Relaxed structures: amorphous C90H10 at 2.588 g/cm³

A learned potential made each cell by melting and quenching, and DFT then relaxed it at 0 K.

A cell of the glass, at a fixed density (C99H12), relaxed in r2SCAN+rVV10:
111
Lattice="9.1685 0 0 0 9.1685 0 0 0 9.1685" pbc="T T T"
C 1.273 0.372 0.043
C 5.972 1.42 0.147
C 0.623 1.67 0.121
C 5.025 2.574 0.232
C 3.237 7.446 0.253
C 8.846 3.6 0.814
C 7.507 7.952 0.828
C 2.832 4.652 1.136
C 1.119 6.494 1.122
C 2.166 7.568 1.063
C 6.739 1.141 1.224
C 3.154 1.284 1.177
C 0.12 2.302 1.21
C 3.931 2.439 1.171
C 7.276 5.582 1.159
C 7.721 0.08 1.329
H 5.415 8.317 1.291
C 1.556 8.825 1.503
C 8.27 4.518 1.569
C 7.854 6.878 1.57
H 5.776 4.186 1.802
C 1.879 5.451 1.793
C 3.303 3.528 1.886
C 8.692 0.251 2.226
C 2.352 0.725 2.199
C 6.157 5.129 2.221
C 9.158 6.976 2.262
C 5.181 8.405 2.339
C 9.062 1.6 2.406
C 6.303 1.429 2.604
C 0.474 8.394 2.58
C 5.016 5.899 2.815
C 5.309 0.471 3.028
H 0.891 3.365 3.022
C 8.442 4.648 3.028
C 1.572 5.486 3.146
C 4.889 7.296 3.075
C 2.903 3.495 3.215
C 7.033 4.766 3.394
C 0.143 5.962 3.357
C 8.58 2.187 3.631
C 2.049 0.717 3.662
C 7.114 1.846 3.685
C 0.063 3.543 3.698
C 2.351 4.611 3.859
C 4.469 5.269 3.94
C 1.203 8.678 3.955
H 1.859 7.811 4.123
C 4.701 0.597 4.264
C 4.342 7.452 4.392
H 9.006 1.639 4.462
C 5.059 4.08 4.491
C 6.477 4.289 4.499
C 3.012 2.778 4.561
H 7.044 7.568 4.729
C 2.408 1.471 4.779
C 8.831 6.211 4.758
C 6.523 1.849 4.933
C 4.435 2.94 4.937
C 4.003 6.218 4.902
C 4.062 8.698 4.916
H 8.55 0.166 4.984
C 5.147 1.739 5.002
C 0.652 3.935 5.018
C 2.182 3.971 5.2
C 0.302 8.816 5.247
C 7.618 6.926 5.399
C 0.08 5.03 5.597
C 9.044 7.43 5.62
C 7.013 3.952 5.812
H 0.508 2.51 6.003
C 7.154 2.581 6.001
C 3.369 8.873 6.116
C 3.525 5.861 6.185
C 2.406 0.834 6.276
C 2.837 4.641 6.405
H 5.777 6.789 6.371
C 0.909 0.432 6.576
C 6.756 6.338 6.569
C 0.226 1.839 6.833
C 7.91 1.758 6.822
C 6.594 4.847 6.756
C 0.44 6.868 6.79
C 0.32 5.504 6.865
C 3.926 8.143 7.239
C 3.74 6.68 7.297
C 7.345 0.627 7.417
H 3.974 1.838 7.435
C 2.925 1.613 7.611
C 2.761 4.172 7.712
H 8.109 3.604 8.02
C 7.053 6.638 8.026
C 0.741 7.382 7.986
C 0.557 8.844 7.998
C 4.987 8.861 8.024
C 8.189 8.898 7.989
C 5.995 0.59 8.077
C 0.729 2.546 8.101
C 2.217 2.852 8.064
C 6.272 4.506 8.141
C 0.356 5.114 8.2
C 9.064 3.757 8.534
C 3.45 6.283 8.593
C 7.486 7.795 8.617
C 5.473 3.589 8.678
C 3.669 8.657 8.673
C 2.807 0.68 8.903
C 3.112 4.962 8.86
C 6.844 5.585 8.895
C 0.67 6.286 8.92
H 2.412 2.871 9.117

A cell of the glass, at a fixed density (C96H10), relaxed in r2SCAN+rVV10:
106
Lattice="9.0707 0 0 0 9.0707 0 0 0 9.0707" pbc="T T T"
C 1.079 8.835 0.004
C 2.162 2.449 0.122
C 5.944 3.305 0.135
C 5.724 6.791 0.076
C 6.361 0.292 0.253
C 7.129 6.776 0.251
C 7.759 0.124 0.618
C 3.507 2.607 0.579
C 3.564 6.186 0.656
C 4 8.928 0.787
C 8.944 2.389 0.974
C 0.215 5.975 0.951
C 4.83 6.627 1.05
H 1.263 8.847 1.057
C 5.331 0.128 1.24
C 1.257 2.215 1.17
C 8.043 6.599 1.248
C 6.043 3.318 1.634
C 2.636 6.373 1.682
C 3.103 8.808 1.969
C 8.131 8.848 1.998
C 8.109 2.04 2.059
C 3.423 2.439 2.083
C 0.719 5.353 2.106
C 5.017 4.179 2.168
C 2.088 5.14 2.181
C 5.481 6.542 2.331
C 7.897 7.441 2.446
C 2.394 7.622 2.376
C 1.984 2.067 2.483
C 6.985 2.765 2.501
C 3.115 1.048 2.702
C 5.59 8.85 2.654
C 8.38 0.803 2.83
C 5.651 5.297 2.769
C 6.377 7.585 2.932
C 3.944 3.62 2.95
C 2.686 4.384 3.129
C 0.188 5.57 3.401
C 1.295 7.74 3.357
C 8.937 7.017 3.474
H 0.318 2.636 3.666
C 1.384 2.544 3.798
C 4.923 0.057 3.868
C 3.869 1.017 3.988
C 6.845 2.697 3.96
C 6.294 5.036 3.967
H 4.247 6.313 4.018
C 8.36 0.762 4.289
C 1.828 3.924 4.293
C 4.479 3.467 4.431
C 0.701 4.853 4.436
C 6.299 7.372 4.405
H 2.613 6.066 4.469
H 8.593 7.26 4.468
H 1.571 1.816 4.581
C 6.034 3.739 4.621
C 1.404 8.425 4.559
C 7.427 1.758 4.789
C 6.633 6.033 4.791
C 4.099 2.081 4.927
C 3.617 6.111 4.878
C 5.441 8.293 4.972
C 0.23 0.067 5.058
C 3.89 4.582 5.403
C 3.513 7.4 5.728
C 2.33 8.226 5.658
C 2.525 4.042 5.769
C 0.564 5.187 5.794
C 6.25 4.119 6.146
C 7.033 5.503 6.086
H 6.938 8.892 6.089
C 7.104 1.82 6.201
C 4.599 8.201 6.203
C 3.899 1.962 6.33
C 8.507 5.529 6.419
C 0.389 0.064 6.474
C 4.731 4.376 6.639
C 1.73 5.009 6.568
H 6.574 7.456 6.609
H 0.045 2.984 6.664
C 2.742 2.848 6.788
C 1.727 8.762 6.814
C 7.1 0.495 6.929
C 6.832 2.957 6.891
C 6.581 6.483 7.085
C 4.204 3.067 7.28
C 8.467 0.178 7.395
C 4.659 8.965 7.465
C 4.41 5.448 7.631
C 0.384 2.777 7.664
C 8.724 5.914 7.741
C 5.987 0.3 7.937
C 1.728 2.607 7.854
C 5.406 6.32 7.876
C 1.923 5.374 7.958
C 7.58 6.492 8.1
C 2.156 8.744 8.164
C 7.106 2.923 8.332
C 3.274 5.554 8.484
C 3.59 8.838 8.505
C 0.713 5.757 8.638
C 8.456 2.77 8.708
C 8.797 9.053 8.731
C 4.537 2.871 8.762
H 5.891 4.391 8.999

A cell of the glass, at a fixed density (C95H10), relaxed in r2SCAN+rVV10:
105
Lattice="9.0393 0 0 0 9.0393 0 0 0 9.0393" pbc="T T T"
C 2.039 3.966 0.048
C 7.957 0.464 0.116
C 4.33 5.392 0.111
C 7.973 5.508 0.268
H 3.701 8.417 0.304
C 0.4 5.598 0.449
C 1.628 1.343 0.54
C 4.179 1.69 0.601
C 5.492 1.221 0.814
C 8.249 7.973 0.778
C 6.833 7.379 0.962
H 1.881 7.534 1.046
C 2.984 1.254 1.204
C 8.304 1.483 1.213
C 0.616 1.955 1.329
C 4.662 4.841 1.352
C 7.133 5.945 1.489
C 2.143 4.192 1.553
H 8.272 3.845 1.793
C 1.126 5.619 1.752
C 5.933 5.058 1.902
C 6.033 0.71 2.031
C 1.463 7.107 1.963
H 5.057 7.871 1.973
C 6.109 8.184 1.996
C 3.571 4.254 2.128
C 0.052 7.984 2.142
C 7.271 1.566 2.162
C 1.186 3.086 2.244
H 0.406 8.984 2.353
C 2.866 0.522 2.473
C 8.968 3.851 2.628
H 5.378 0.956 2.869
C 0.269 5.275 2.932
C 7.961 6.041 2.913
C 3.465 8.229 2.92
C 2.521 7.189 3.036
C 6.09 4.629 3.211
C 8.172 7.499 3.32
C 6.685 7.896 3.304
C 3.828 3.849 3.44
C 2.188 1.09 3.515
C 7.559 2.084 3.48
C 1.729 2.476 3.591
C 8.48 3.059 3.725
C 5.157 3.883 3.94
C 7.039 5.4 3.879
C 4.39 8.405 4.035
C 2.395 6.328 4.149
C 1.063 5.509 4.278
C 5.736 7.92 4.304
C 2.767 3.4 4.382
H 6.268 0.802 4.612
C 7.221 1.278 4.556
C 0.582 2.871 4.621
C 2.424 0.592 4.836
C 8.748 7.574 4.75
C 1.453 4.165 4.906
C 3.75 0.107 5.012
H 4.321 5.932 5.082
C 5.622 3.489 5.226
C 0.321 6.409 5.248
C 6.906 5.501 5.275
C 3.316 6.293 5.28
C 8.227 0.968 5.53
C 0.443 1.821 5.718
C 6.07 7.767 5.703
C 8.556 8.587 5.708
C 3.384 3.004 5.753
C 6.637 4.254 5.847
C 1.685 1.014 5.922
C 4.708 2.907 6.147
C 6.658 6.573 6.172
C 4.332 0.257 6.251
C 1.577 4.192 6.341
C 0.355 6.185 6.624
C 3.082 6.849 6.553
H 2.232 7.516 6.555
C 5.525 8.646 6.593
C 2.55 3.368 6.825
C 8.498 1.73 6.884
C 8.82 8.413 7.066
C 2.144 0.679 7.232
C 7.192 4.038 7.154
C 0.91 5.006 7.172
C 3.475 0.348 7.354
C 7.444 2.616 7.382
C 5.025 2.575 7.525
C 6.721 6.325 7.535
C 3.92 7.083 7.638
C 9.032 7.159 7.55
C 6.323 1.992 7.828
C 8.864 0.611 7.918
C 7.283 5.103 8.026
C 5.626 8.569 8.096
C 2.824 3.212 8.191
C 1.274 0.808 8.338
C 4.055 8.45 8.316
C 4 2.469 8.445
C 4.893 6.371 8.418
C 1.13 4.825 8.529
C 6.127 7.23 8.601
C 6.375 0.765 8.698
H 3.349 5.212 8.789
C 8.829 6.863 8.942

A cell of the glass, at a fixed density (C99H12), relaxed in r2SCAN+rVV10:
111
Lattice="9.1685 0 0 0 9.1685 0 0 0 9.1685" pbc="T T T"
H 0.386 3.959 0.094
C 2.36 7.446 0.118
C 8.415 6.287 0.167
H 4.737 7.331 0.286
C 2.524 8.96 0.254
C 6.073 9.044 0.61
C 2.797 5.266 0.718
C 8.621 7.436 0.931
C 5.462 1.185 0.998
C 0.737 2.125 0.998
C 0.226 3.456 1.041
C 7.735 5.126 0.978
C 0.235 8.544 0.958
C 6.451 2.311 1.068
C 2.778 6.606 1.127
C 3.367 2.9 1.262
H 5.771 6.052 1.299
C 3.114 4.228 1.662
C 2.568 0.453 1.767
C 8.483 4.085 1.789
C 6.746 6.009 1.79
C 6.655 8.55 1.836
C 7.492 7.344 1.881
H 7.391 0.141 2.028
C 1.182 1.212 2.137
C 3.492 1.735 2.22
C 0.301 0.006 2.25
C 4.843 1.172 2.416
C 2.883 7.08 2.419
H 7.814 1.417 2.48
C 7.088 2.223 2.483
C 2.816 8.462 2.738
H 9.068 5.626 2.919
C 7.764 3.481 2.951
C 3.216 4.645 3.056
C 5.859 8.403 3.055
C 6.769 5.589 3.237
C 4.705 9.052 3.19
C 7.98 7.442 3.263
C 1.445 1.989 3.443
C 5.846 1.955 3.379
C 3.01 6.005 3.373
C 8.828 8.653 3.369
H 0.803 2.868 3.526
C 8.262 6.006 3.547
C 3.003 2.172 3.585
C 6.644 4.195 3.592
C 5.42 3.342 3.889
C 3.747 3.504 3.979
C 6.697 7.746 4.035
C 3.452 8.856 4.052
C 6.181 6.393 4.388
C 7.909 3.907 4.502
H 5.111 6.309 4.496
C 8.553 0.006 4.646
C 1.465 1.12 4.645
C 2.966 1.001 4.698
C 2.917 6.493 4.694
C 5.824 1.492 4.874
C 8.26 5.343 4.865
C 3.285 7.739 5.039
C 7.25 8.547 5.204
C 0.394 0.632 5.376
C 5.439 2.917 5.379
C 6.204 0.421 5.632
H 7.856 2.032 5.566
C 3.97 3.458 5.587
C 0.252 5.806 5.588
C 7.042 5.971 5.581
C 2.656 5.479 5.678
C 7.937 3.082 5.801
C 1.397 5.026 5.823
C 3.846 4.83 6.112
C 3.341 1.18 6.156
C 7.674 7.35 6.163
C 0.035 6.958 6.252
C 3.832 7.894 6.341
C 6.503 3.42 6.419
C 3.337 2.456 6.577
C 6.365 5.008 6.643
C 0.394 0.667 6.84
C 0.034 3.111 6.779
C 1.114 3.964 6.753
C 4.803 7.078 6.85
C 5.482 0.285 6.943
C 4.895 5.554 6.863
C 3.896 0.065 6.96
C 0.95 7.425 7.282
C 0.259 1.855 7.576
C 7.217 7.641 7.559
C 5.724 7.996 7.625
C 0.801 8.749 7.633
C 6.199 2.646 7.74
C 5.544 1.469 7.799
C 2.164 4.09 7.802
C 3.084 3.005 7.927
C 7.021 5.2 7.937
H 4.679 5.301 7.942
H 7.787 8.492 7.927
C 7.63 6.417 8.245
C 1.784 6.678 8.251
C 3.847 0.065 8.605
C 2.19 5.262 8.577
C 0.661 1.521 8.943
C 1.057 0.085 8.995
C 4.556 1.366 8.969
C 7.073 4.409 9.042
C 5.057 8.252 8.975
H 6.914 0.13 9.132
C 3.649 2.541 9.077
C 6.55 3.117 9.109
